Relaxed structures from a DFT study of Si substituting for Al at the Σ5 (310)[001] symmetric tilt grain boundary in CsCl-type RhAl

They can include metastable forms and reference structures, such as a clean host or a free molecule. Learned potentials proposed many of the starting structures, and made any amorphous part.

A periodic cell (Al77Rh78Si), relaxed in r2SCAN with the first 24 atoms held:
156
Lattice="8.9356 0 0 0 9.419 0 0 0 25.4271" pbc="T T T"
Rh 0 4.357 0
Rh 2.979 4.357 0
Rh 5.957 4.357 0
Al 1.489 8.92 0
Al 4.468 8.92 0
Al 7.446 8.92 0
Rh 0 1.324 1.293
Rh 2.979 1.324 1.293
Rh 5.957 1.324 1.293
Al 1.489 6.071 1.302
Al 4.468 6.071 1.302
Al 7.446 6.071 1.302
Al 1.489 3.238 1.938
Al 4.468 3.238 1.938
Al 7.446 3.238 1.938
Al 1.489 3.238 23.49
Al 4.468 3.238 23.49
Al 7.446 3.238 23.49
Rh 0 1.324 24.134
Rh 2.979 1.324 24.134
Rh 5.957 1.324 24.134
Al 1.489 6.071 24.125
Al 4.468 6.071 24.125
Al 7.446 6.071 24.125
Rh 0 7.966 2.078
Rh 2.979 7.966 2.078
Rh 5.957 7.966 2.078
Al 1.489 0.454 3.059
Al 4.467 0.454 3.06
Al 7.447 0.454 3.06
Rh 0 5.111 3.06
Rh 2.978 5.111 3.06
Rh 5.957 5.111 3.059
Rh 0 2.363 4.024
Rh 2.978 2.363 4.025
Rh 5.957 2.363 4.023
Al 1.489 7.07 3.97
Al 4.468 7.069 3.97
Al 7.446 7.069 3.97
Al 1.489 4.218 4.952
Al 4.468 4.218 4.951
Al 7.445 4.218 4.951
Rh 0 8.95 4.961
Rh 2.978 8.95 4.961
Rh 5.957 8.949 4.959
Al 1.489 1.434 5.876
Al 4.468 1.434 5.878
Al 7.445 1.434 5.878
Rh 0 6.129 5.863
Rh 2.978 6.129 5.863
Rh 5.957 6.129 5.861
Al 1.489 8.016 6.844
Al 4.468 8.017 6.843
Al 7.445 8.017 6.843
Rh 2.98 3.325 6.862
Rh 5.956 3.322 6.858
Rh 8.933 3.325 6.862
Rh -0.001 0.503 7.77
Rh 2.978 0.503 7.77
Rh 5.956 0.503 7.764
Al 1.489 5.235 7.767
Al 4.466 5.236 7.764
Al 7.447 5.236 7.764
Al 1.488 2.38 8.728
Rh 2.978 7.085 8.699
Rh 5.956 7.088 8.697
Rh 8.934 7.085 8.699
Al 4.464 2.38 8.752
Al 7.448 2.38 8.752
Rh 5.956 4.343 9.648
Rh 0.018 4.332 9.688
Rh 2.958 4.332 9.688
Al 1.488 9.01 9.659
Al 4.464 9.005 9.659
Al 7.448 9.005 9.659
Rh 5.955 1.48 10.64
Rh 0.037 1.542 10.674
Rh 2.939 1.542 10.673
Al 1.488 6.225 10.783
Al 4.467 6.207 10.791
Al 7.445 6.207 10.791
Si 1.488 3.409 11.374
Al 4.498 3.373 11.416
Al 7.413 3.373 11.416
Rh 2.978 8.138 11.411
Rh 5.956 8.121 11.418
Rh 8.933 8.138 11.411
Al 1.49 0.471 12.75
Al 4.47 0.492 12.729
Al 7.444 0.492 12.729
Rh 0.02 5.023 12.687
Rh 2.957 5.023 12.687
Rh 5.957 5.065 12.733
Al 1.491 3.28 13.957
Al 4.471 3.32 14.018
Al 7.445 3.32 14.018
Rh 0.001 8.058 14.008
Rh 2.982 8.058 14.008
Rh 5.959 8.066 14.009
Al 1.491 6.147 14.654
Al 4.466 6.154 14.663
Al 7.451 6.154 14.663
Rh -0.001 1.427 14.792
Rh 2.983 1.427 14.792
Rh 5.959 1.431 14.801
Rh 0.009 4.284 15.756
Rh 2.971 4.284 15.757
Rh 5.958 4.29 15.772
Al 1.491 8.941 15.768
Al 4.469 8.942 15.772
Al 7.448 8.942 15.771
Al 1.49 2.338 16.678
Al 4.467 2.339 16.686
Al 7.449 2.339 16.686
Rh 0.002 7.041 16.736
Rh 2.979 7.041 16.736
Rh 5.958 7.043 16.739
Rh 0.001 0.463 17.667
Rh 2.979 0.463 17.667
Rh 5.958 0.463 17.67
Al 1.49 5.19 17.658
Al 4.464 5.191 17.659
Al 7.451 5.191 17.659
Rh 0.002 3.287 18.571
Rh 2.979 3.287 18.571
Rh 5.958 3.288 18.572
Al 1.49 7.982 18.589
Al 4.468 7.982 18.589
Al 7.447 7.982 18.589
Al 1.49 1.405 19.552
Al 4.468 1.405 19.552
Al 7.447 1.405 19.552
Rh 0 6.099 19.567
Rh 2.978 6.099 19.567
Rh 5.957 6.098 19.567
Al 1.49 4.194 20.478
Al 4.468 4.194 20.478
Al 7.447 4.194 20.477
Rh 0 8.925 20.471
Rh 2.979 8.925 20.471
Rh 5.957 8.924 20.473
Rh 0 2.344 21.405
Rh 2.978 2.344 21.405
Rh 5.957 2.344 21.405
Al 1.489 7.05 21.457
Al 4.468 7.05 21.457
Al 7.446 7.05 21.457
Al 1.489 0.443 22.371
Al 4.468 0.443 22.37
Al 7.446 0.443 22.371
Rh 0 5.099 22.369
Rh 2.979 5.099 22.369
Rh 5.957 5.099 22.369
Rh -0.001 7.96 23.348
Rh 2.978 7.96 23.348
Rh 5.957 7.959 23.349

A periodic cell (Al77Rh78Si), relaxed in r2SCAN with the first 24 atoms held:
156
Lattice="8.9356 0 0 0 9.419 0 0 0 25.4271" pbc="T T T"
Rh 0 4.357 0
Rh 2.979 4.357 0
Rh 5.957 4.357 0
Al 1.489 8.92 0
Al 4.468 8.92 0
Al 7.446 8.92 0
Rh 0 1.324 1.293
Rh 2.979 1.324 1.293
Rh 5.957 1.324 1.293
Al 1.489 6.071 1.302
Al 4.468 6.071 1.302
Al 7.446 6.071 1.302
Al 1.489 3.238 1.938
Al 4.468 3.238 1.938
Al 7.446 3.238 1.938
Al 1.489 3.238 23.49
Al 4.468 3.238 23.49
Al 7.446 3.238 23.49
Rh 0 1.324 24.134
Rh 2.979 1.324 24.134
Rh 5.957 1.324 24.134
Al 1.489 6.071 24.125
Al 4.468 6.071 24.125
Al 7.446 6.071 24.125
Rh 0 7.963 2.082
Rh 2.979 7.963 2.082
Rh 5.957 7.963 2.08
Al 1.489 0.449 3.058
Al 4.468 0.45 3.058
Al 7.446 0.45 3.058
Rh -0.001 5.106 3.062
Rh 2.978 5.107 3.062
Rh 5.957 5.106 3.06
Rh -0.001 2.354 4.024
Rh 2.978 2.354 4.024
Rh 5.957 2.354 4.025
Al 1.489 7.061 3.97
Al 4.469 7.061 3.971
Al 7.445 7.062 3.971
Al 4.469 4.207 4.95
Al 7.444 4.207 4.95
Al 1.489 4.207 4.95
Rh 2.98 8.942 4.965
Rh 5.957 8.94 4.96
Rh 8.933 8.942 4.965
Al 1.488 1.421 5.878
Al 4.464 1.421 5.88
Al 7.449 1.421 5.88
Rh 2.98 6.115 5.866
Rh 5.957 6.117 5.865
Rh 8.934 6.115 5.867
Al 1.488 7.993 6.816
Al 4.467 8.002 6.842
Al 7.446 8.002 6.843
Rh 2.979 3.304 6.857
Rh 5.956 3.309 6.859
Rh 8.933 3.304 6.858
Rh 0.027 0.467 7.796
Rh 2.95 0.467 7.796
Rh 5.956 0.49 7.757
Al 1.488 5.22 7.767
Al 4.465 5.221 7.772
Al 7.447 5.221 7.772
Al 1.488 2.394 8.736
Al 4.469 2.369 8.746
Al 7.443 2.369 8.746
Rh 0.021 7.096 8.7
Rh 2.954 7.096 8.7
Rh 5.956 7.07 8.696
Rh 2.978 4.33 9.66
Rh 5.956 4.324 9.665
Rh 8.935 4.33 9.66
Si 1.488 8.975 9.653
Al 4.494 8.982 9.653
Al 7.418 8.983 9.653
Rh 0.021 1.451 10.602
Rh 2.954 1.451 10.601
Rh 5.955 1.469 10.645
Al 1.488 6.153 10.816
Al 4.458 6.19 10.798
Al 7.454 6.19 10.798
Al 1.488 3.341 11.417
Al 4.458 3.349 11.415
Al 7.452 3.349 11.415
Rh 0.038 8.137 11.363
Rh 2.937 8.137 11.363
Rh 5.955 8.1 11.42
Al 1.49 0.514 12.749
Al 4.46 0.492 12.714
Al 7.455 0.491 12.714
Rh 2.979 5.05 12.728
Rh 8.934 5.049 12.728
Rh 5.957 5.06 12.722
Al 1.491 3.342 14.023
Al 4.471 3.342 14.021
Al 7.446 3.342 14.021
Rh 0 8.084 13.988
Rh 2.983 8.084 13.988
Rh 5.959 8.09 14.008
Al 1.491 6.176 14.653
Al 4.47 6.176 14.655
Al 7.447 6.176 14.655
Rh 0.001 1.452 14.793
Rh 2.982 1.452 14.793
Rh 5.959 1.452 14.79
Rh 0.001 4.309 15.776
Rh 2.98 4.309 15.776
Rh 5.958 4.309 15.775
Al 1.491 8.961 15.758
Al 4.466 8.964 15.765
Al 7.452 8.964 15.765
Al 1.49 2.356 16.685
Al 4.471 2.355 16.685
Al 7.446 2.355 16.685
Rh 0.002 7.063 16.73
Rh 2.98 7.063 16.73
Rh 5.959 7.063 16.736
Rh 0.002 0.479 17.665
Rh 2.979 0.479 17.665
Rh 5.958 0.479 17.666
Al 1.49 5.211 17.664
Al 4.469 5.212 17.664
Al 7.447 5.212 17.664
Rh 0.001 3.303 18.573
Rh 2.98 3.303 18.573
Rh 5.958 3.303 18.573
Al 1.49 7.998 18.585
Al 4.468 7.998 18.587
Al 7.448 7.998 18.587
Al 1.49 1.417 19.552
Al 4.468 1.417 19.551
Al 7.447 1.417 19.551
Rh 0 6.113 19.567
Rh 2.978 6.113 19.567
Rh 5.957 6.113 19.569
Al 1.49 4.204 20.478
Al 4.468 4.204 20.478
Al 7.447 4.204 20.478
Rh 0 8.935 20.471
Rh 2.979 8.935 20.471
Rh 5.957 8.934 20.471
Rh -0.001 2.352 21.405
Rh 2.978 2.352 21.405
Rh 5.957 2.352 21.405
Al 1.489 7.059 21.458
Al 4.468 7.059 21.458
Al 7.447 7.059 21.458
Al 1.489 0.449 22.369
Al 4.468 0.448 22.369
Al 7.446 0.448 22.369
Rh 0 5.105 22.369
Rh 2.978 5.105 22.369
Rh 5.957 5.104 22.369
Rh -0.001 7.963 23.349
Rh 2.978 7.962 23.349
Rh 5.956 7.963 23.349

A periodic cell (Al77Rh78Si), relaxed in r2SCAN with the first 24 atoms held:
156
Lattice="8.9356 0 0 0 9.419 0 0 0 25.4271" pbc="T T T"
Rh 0 4.357 0
Rh 2.979 4.357 0
Rh 5.957 4.357 0
Al 1.489 8.92 0
Al 4.468 8.92 0
Al 7.446 8.92 0
Rh 0 1.324 1.293
Rh 2.979 1.324 1.293
Rh 5.957 1.324 1.293
Al 1.489 6.071 1.302
Al 4.468 6.071 1.302
Al 7.446 6.071 1.302
Al 1.489 3.238 1.938
Al 4.468 3.238 1.938
Al 7.446 3.238 1.938
Al 1.489 3.238 23.49
Al 4.468 3.238 23.49
Al 7.446 3.238 23.49
Rh 0 1.324 24.134
Rh 2.979 1.324 24.134
Rh 5.957 1.324 24.134
Al 1.489 6.071 24.125
Al 4.468 6.071 24.125
Al 7.446 6.071 24.125
Rh 0 7.961 2.078
Rh 2.979 7.961 2.078
Rh 5.957 7.961 2.078
Al 1.489 0.446 3.057
Al 4.468 0.445 3.057
Al 7.446 0.445 3.057
Rh -0.001 5.102 3.06
Rh 2.978 5.102 3.06
Rh 5.957 5.102 3.059
Rh -0.001 2.349 4.025
Rh 2.979 2.349 4.025
Rh 5.957 2.349 4.024
Al 1.489 7.057 3.968
Al 4.469 7.057 3.969
Al 7.445 7.057 3.969
Al 1.489 4.199 4.949
Al 4.469 4.2 4.951
Al 7.445 4.2 4.951
Rh 2.979 8.932 4.957
Rh 5.957 8.93 4.957
Rh 8.935 8.932 4.957
Al 1.489 1.412 5.876
Al 4.47 1.411 5.877
Al 7.443 1.411 5.877
Rh 2.98 6.108 5.86
Rh 5.957 6.108 5.863
Rh 8.934 6.108 5.86
Al 1.489 7.994 6.835
Al 4.465 7.991 6.842
Al 7.449 7.991 6.842
Rh 2.979 3.296 6.863
Rh 5.956 3.295 6.858
Rh 8.934 3.296 6.863
Al 1.489 5.195 7.738
Rh 2.979 0.473 7.763
Rh 5.956 0.469 7.765
Rh 8.934 0.473 7.763
Al 4.465 5.203 7.766
Al 7.448 5.203 7.766
Al 4.464 2.349 8.75
Al 7.449 2.349 8.749
Rh 0.018 7.045 8.699
Rh 2.958 7.045 8.699
Rh 5.956 7.055 8.693
Al 1.488 2.353 8.751
Al 1.488 8.983 9.646
Rh 0.027 4.342 9.678
Rh 2.95 4.342 9.678
Rh 5.956 4.298 9.652
Al 4.459 8.954 9.665
Al 7.453 8.954 9.665
Rh 2.979 1.435 10.646
Rh 5.956 1.448 10.637
Rh 8.932 1.435 10.646
Si 1.488 6.165 10.793
Al 4.497 6.166 10.766
Al 7.415 6.166 10.767
Al 1.488 3.315 11.426
Al 4.463 3.338 11.411
Al 7.449 3.338 11.411
Rh 0.037 8.012 11.395
Rh 2.939 8.011 11.395
Rh 5.956 8.089 11.422
Al 1.49 0.484 12.717
Al 4.46 0.489 12.716
Al 7.455 0.489 12.716
Rh 0.022 5.09 12.66
Rh 2.955 5.089 12.66
Rh 5.957 5.056 12.706
Al 1.491 3.374 14.022
Al 4.464 3.366 14.017
Al 7.453 3.366 14.017
Rh 0.002 8.109 14.005
Rh 2.981 8.11 14.006
Rh 5.959 8.107 14.01
Al 4.467 6.19 14.641
Al 7.45 6.19 14.641
Al 1.491 6.195 14.655
Rh 0.003 1.477 14.788
Rh 2.981 1.477 14.788
Rh 5.96 1.473 14.788
Rh 0.001 4.331 15.773
Rh 2.981 4.331 15.773
Rh 5.958 4.328 15.77
Al 1.491 8.985 15.768
Al 4.47 8.987 15.77
Al 7.448 8.986 15.77
Al 1.491 2.373 16.683
Al 4.469 2.372 16.681
Al 7.447 2.372 16.681
Rh 0.001 7.078 16.732
Rh 2.981 7.078 16.733
Rh 5.959 7.078 16.734
Rh 0.001 0.494 17.667
Rh 2.979 0.494 17.667
Rh 5.958 0.494 17.668
Al 1.49 5.225 17.665
Al 4.47 5.225 17.663
Al 7.446 5.225 17.663
Rh 0.001 3.313 18.574
Rh 2.98 3.313 18.574
Rh 5.958 3.314 18.572
Al 1.49 8.009 18.586
Al 4.469 8.009 18.586
Al 7.447 8.009 18.586
Al 1.49 1.427 19.553
Al 4.468 1.427 19.552
Al 7.447 1.427 19.552
Rh 0 6.123 19.568
Rh 2.979 6.122 19.568
Rh 5.957 6.122 19.569
Al 1.49 4.212 20.478
Al 4.468 4.212 20.478
Al 7.447 4.212 20.478
Rh 0 8.942 20.471
Rh 2.979 8.942 20.471
Rh 5.957 8.942 20.471
Rh 0 2.358 21.407
Rh 2.978 2.358 21.407
Rh 5.957 2.358 21.405
Al 1.489 7.064 21.458
Al 4.468 7.064 21.458
Al 7.447 7.064 21.458
Al 1.489 0.452 22.369
Al 4.468 0.452 22.369
Al 7.446 0.452 22.369
Rh 0 5.108 22.369
Rh 2.979 5.108 22.369
Rh 5.957 5.108 22.369
Rh -0.001 7.964 23.35
Rh 5.956 7.964 23.35
Rh 2.978 7.964 23.35

A periodic cell (Al77Rh78Si), relaxed in r2SCAN with the first 24 atoms held:
156
Lattice="8.9356 0 0 0 9.419 0 0 0 25.4271" pbc="T T T"
Rh 0 4.357 0
Rh 2.979 4.357 0
Rh 5.957 4.357 0
Al 1.489 8.92 0
Al 4.468 8.92 0
Al 7.446 8.92 0
Rh 0 1.324 1.293
Rh 2.979 1.324 1.293
Rh 5.957 1.324 1.293
Al 1.489 6.071 1.302
Al 4.468 6.071 1.302
Al 7.446 6.071 1.302
Al 1.489 3.238 1.938
Al 4.468 3.238 1.938
Al 7.446 3.238 1.938
Al 1.489 3.238 23.49
Al 4.468 3.238 23.49
Al 7.446 3.238 23.49
Rh 0 1.324 24.134
Rh 2.979 1.324 24.134
Rh 5.957 1.324 24.134
Al 1.489 6.071 24.125
Al 4.468 6.071 24.125
Al 7.446 6.071 24.125
Rh 0.001 7.963 2.078
Rh 2.979 7.963 2.078
Rh 5.957 7.963 2.078
Al 1.489 0.449 3.058
Al 4.468 0.449 3.058
Al 7.446 0.449 3.058
Rh 0 5.105 3.06
Rh 2.978 5.105 3.06
Rh 5.957 5.105 3.059
Rh -0.001 2.354 4.023
Rh 2.978 2.354 4.023
Rh 5.957 2.354 4.023
Al 1.489 7.061 3.97
Al 4.467 7.061 3.97
Al 7.446 7.061 3.969
Al 1.489 4.206 4.953
Al 4.468 4.205 4.953
Al 7.445 4.205 4.953
Rh -0.001 8.938 4.958
Rh 2.978 8.938 4.958
Rh 5.956 8.938 4.957
Al 1.488 1.421 5.876
Al 4.468 1.421 5.876
Al 7.444 1.421 5.876
Rh 2.978 6.115 5.863
Rh 5.956 6.115 5.86
Rh 8.935 6.115 5.862
Al 1.488 7.999 6.839
Al 4.469 8.001 6.841
Al 7.444 8.001 6.841
Rh 2.978 3.304 6.859
Rh 5.956 3.304 6.86
Rh 8.934 3.304 6.859
Rh 2.979 0.487 7.764
Rh 5.956 0.485 7.764
Rh 8.933 0.487 7.764
Al 1.488 5.213 7.764
Al 4.469 5.213 7.764
Al 7.443 5.213 7.765
Rh 2.98 7.065 8.696
Rh 5.956 7.066 8.694
Rh 8.932 7.065 8.696
Al 1.488 2.359 8.756
Al 4.461 2.356 8.758
Al 7.451 2.356 8.758
Al 1.488 8.972 9.623
Rh 2.979 4.313 9.655
Rh 5.956 4.315 9.658
Rh 8.932 4.313 9.655
Al 4.464 8.978 9.658
Al 7.447 8.978 9.659
Rh 5.955 1.458 10.644
Rh 0.026 1.453 10.692
Rh 2.948 1.453 10.691
Al 1.488 6.177 10.774
Al 4.463 6.181 10.787
Al 7.449 6.181 10.787
Al 4.467 3.349 11.414
Al 7.443 3.35 11.414
Al 1.487 3.374 11.411
Rh 0.022 8.115 11.408
Rh 2.953 8.116 11.408
Rh 5.955 8.095 11.414
Si 1.489 0.381 12.716
Al 4.482 0.487 12.716
Al 7.432 0.487 12.715
Rh 0.002 5.051 12.717
Rh 2.976 5.052 12.717
Rh 5.957 5.063 12.717
Al 4.471 3.349 14.018
Al 7.447 3.349 14.018
Al 1.492 3.373 14.021
Rh 0.026 8.113 14.018
Rh 2.958 8.114 14.018
Rh 5.96 8.093 14.012
Al 4.466 6.181 14.645
Al 7.452 6.181 14.645
Rh 0.032 1.451 14.738
Rh 2.954 1.451 14.74
Al 1.491 6.177 14.658
Rh 5.96 1.457 14.786
Rh 0 4.311 15.775
Rh 2.982 4.312 15.776
Rh 5.959 4.313 15.772
Al 1.492 8.969 15.805
Al 4.468 8.975 15.769
Al 7.45 8.976 15.769
Al 1.491 2.358 16.674
Al 4.463 2.355 16.672
Al 7.454 2.355 16.672
Rh -0.001 7.065 16.733
Rh 2.983 7.065 16.733
Rh 5.959 7.066 16.735
Rh 0 0.487 17.664
Rh 2.981 0.487 17.665
Rh 5.958 0.485 17.665
Al 1.491 5.213 17.665
Al 4.472 5.213 17.665
Al 7.445 5.213 17.665
Rh 0.001 3.303 18.57
Rh 2.98 3.303 18.57
Rh 5.958 3.303 18.569
Al 1.49 7.999 18.59
Al 4.471 8 18.587
Al 7.446 8 18.587
Al 1.49 1.421 19.553
Al 4.47 1.421 19.553
Al 7.446 1.421 19.553
Rh 0 6.115 19.566
Rh 2.979 6.115 19.566
Rh 5.957 6.114 19.569
Al 1.49 4.205 20.476
Al 4.469 4.205 20.476
Al 7.446 4.205 20.476
Rh 0 8.937 20.47
Rh 2.979 8.937 20.47
Rh 5.957 8.937 20.471
Rh 0 2.354 21.405
Rh 2.978 2.354 21.404
Rh 5.957 2.354 21.404
Al 1.49 7.06 21.458
Al 4.468 7.06 21.458
Al 7.447 7.06 21.458
Al 1.489 0.449 22.369
Al 4.468 0.449 22.369
Al 7.446 0.449 22.369
Rh 0 5.105 22.368
Rh 2.978 5.105 22.368
Rh 5.957 5.105 22.369
Rh -0.001 7.963 23.349
Rh 2.978 7.963 23.35
Rh 5.956 7.963 23.349

A slab (Al77Rh78Si), relaxed in r2SCAN with the first 24 atoms held:
156
Lattice="8.9356 0 0 0 9.419 0 0 0 38.47" pbc="T T F"
Al 1.491 3.22 15.878
Al 4.47 3.22 15.878
Al 7.448 3.22 15.878
Rh 0.002 1.298 16.538
Rh 2.98 1.298 16.538
Rh 5.959 1.298 16.538
Al 1.491 6.065 16.52
Al 4.47 6.065 16.52
Al 7.448 6.065 16.52
Rh 0.002 4.334 17.822
Rh 2.98 4.334 17.822
Rh 5.959 4.334 17.822
Al 1.491 8.882 17.813
Al 4.47 8.882 17.813
Al 7.448 8.882 17.813
Rh 0.002 1.294 19.109
Rh 2.98 1.294 19.109
Rh 5.959 1.294 19.109
Al 1.491 6.041 19.126
Al 4.47 6.041 19.126
Al 7.448 6.041 19.126
Al 1.491 3.213 19.758
Al 4.47 3.213 19.758
Al 7.448 3.213 19.758
Al 1.492 3.185 6.508
Al 4.47 3.185 6.508
Al 7.449 3.185 6.508
Rh 0.002 1.375 7.343
Rh 2.98 1.375 7.343
Rh 5.959 1.375 7.343
Al 1.491 8.89 8.114
Al 4.469 8.89 8.114
Al 7.448 8.89 8.114
Rh 0.002 4.237 8.2
Rh 2.981 4.237 8.2
Rh 5.96 4.237 8.2
Al 1.491 2.374 9.123
Al 4.47 2.374 9.123
Al 7.448 2.374 9.123
Rh 0.001 7.11 9.134
Rh 2.979 7.11 9.134
Rh 5.958 7.11 9.134
Al 1.491 5.228 9.983
Al 4.47 5.228 9.983
Al 7.448 5.228 9.983
Rh 0.001 0.483 10.09
Rh 2.98 0.483 10.09
Rh 5.958 0.483 10.09
Al 1.491 7.982 10.947
Al 4.469 7.982 10.947
Al 7.448 7.982 10.947
Rh 0.002 3.311 11.011
Rh 2.981 3.311 11.011
Rh 5.959 3.311 11.011
Al 1.491 1.413 11.94
Al 4.469 1.413 11.94
Al 7.448 1.413 11.94
Rh 0.002 6.096 11.978
Rh 2.98 6.096 11.978
Rh 5.959 6.096 11.978
Al 1.491 4.204 12.873
Al 4.469 4.204 12.873
Al 7.448 4.204 12.873
Rh 0.001 8.922 12.862
Rh 2.98 8.922 12.862
Rh 5.958 8.922 12.862
Rh 0.001 2.344 13.82
Rh 2.98 2.344 13.82
Rh 5.958 2.344 13.82
Al 1.491 7.048 13.834
Al 4.469 7.048 13.834
Al 7.448 7.048 13.834
Al 1.491 0.436 14.751
Al 4.469 0.436 14.751
Al 7.448 0.436 14.751
Rh 0.001 5.09 14.783
Rh 2.98 5.09 14.783
Rh 5.959 5.09 14.783
Rh 0.002 7.951 15.737
Rh 2.981 7.951 15.737
Rh 5.959 7.951 15.736
Rh 0.001 7.935 19.903
Rh 2.979 7.935 19.903
Rh 5.958 7.935 19.902
Al 1.49 0.422 20.873
Al 4.469 0.422 20.873
Al 7.448 0.422 20.873
Rh 0.001 5.079 20.887
Rh 2.98 5.079 20.887
Rh 5.958 5.08 20.887
Rh 0.001 2.324 21.839
Rh 2.979 2.324 21.839
Rh 5.958 2.324 21.837
Al 1.49 7.028 21.795
Al 4.469 7.029 21.794
Al 7.447 7.029 21.794
Al 1.491 4.176 22.774
Al 4.469 4.175 22.773
Al 7.448 4.175 22.773
Rh 0.002 8.911 22.781
Rh 2.98 8.911 22.781
Rh 5.958 8.911 22.779
Al 1.49 1.393 23.691
Al 4.469 1.392 23.69
Al 7.447 1.392 23.69
Rh 0.001 6.086 23.698
Rh 2.98 6.086 23.698
Rh 5.958 6.086 23.699
Al 1.491 7.979 24.646
Al 4.471 7.979 24.646
Al 7.446 7.979 24.646
Rh 0.002 3.263 24.668
Rh 2.98 3.263 24.668
Rh 5.958 3.261 24.662
Rh 0.001 0.462 25.596
Rh 2.98 0.462 25.596
Rh 5.958 0.461 25.595
Al 1.49 5.153 25.596
Al 4.47 5.152 25.598
Al 7.446 5.152 25.598
Rh 2.982 7.052 26.514
Rh 5.958 7.05 26.519
Rh 8.934 7.052 26.515
Al 1.49 2.331 26.581
Al 4.472 2.329 26.582
Al 7.444 2.329 26.582
Rh 0 4.207 27.463
Rh 2.981 4.207 27.463
Rh 5.958 4.202 27.451
Al 1.49 8.973 27.474
Al 4.471 8.977 27.478
Al 7.445 8.977 27.478
Al 1.49 6.106 28.378
Al 4.468 6.103 28.41
Al 7.447 6.103 28.41
Rh 0.002 1.447 28.52
Rh 2.98 1.447 28.52
Rh 5.958 1.45 28.53
Rh 0.009 8.012 29.27
Rh 2.972 8.012 29.27
Rh 5.958 8.021 29.267
Al 1.49 3.333 29.494
Al 4.453 3.328 29.491
Al 7.463 3.329 29.491
Rh 5.957 5.203 30.183
Rh 0.036 5.267 30.212
Rh 2.944 5.267 30.213
Al 1.49 0.427 30.343
Al 4.451 0.402 30.365
Al 7.465 0.401 30.365
Si 1.49 6.982 31.113
Al 4.522 6.947 31.214
Al 7.394 6.946 31.215
Rh 0.049 8.651 31.965
Rh 2.932 8.651 31.965
Rh 5.958 8.776 31.988
